Relaxed crystal structures

Mo2NiB2 (Immm), relaxed in PBEsol:
{"group": "Immm", "cell": {"a": 3.168, "b": 4.522, "c": 7.046}, "sites": [["Mo", "4i", 0, 0, 0.3003], ["Ni", "2b", 0, 0.5, 0.5], ["B", "4g", 0, 0.2965, 0]]}

Mo2NiP (P21/m), relaxed in r2SCAN:
{"group": "P2_1/m", "cell": {"a": 4.749, "b": 3.246, "c": 7.617, "beta": 113.92}, "sites": [["Mo", "2e", 0.2845, 0.25, 0.0686], ["Mo", "2e", 0.269, 0.25, 0.5689], ["Ni", "2e", 0.8453, 0.25, 0.7122], ["P", "2e", 0.8362, 0.25, 0.2081]]}

Mo2NiP (P21/m), relaxed in r2SCAN:
{"group": "P2_1/m", "cell": {"a": 4.96, "b": 3.394, "c": 6.649, "beta": 108.66}, "sites": [["Mo", "2e", 0.3074, 0.25, 0.0713], ["Mo", "2e", 0.3311, 0.25, 0.5838], ["Ni", "2e", 0.8728, 0.25, 0.7134], ["P", "2e", 0.8496, 0.25, 0.2147]]}
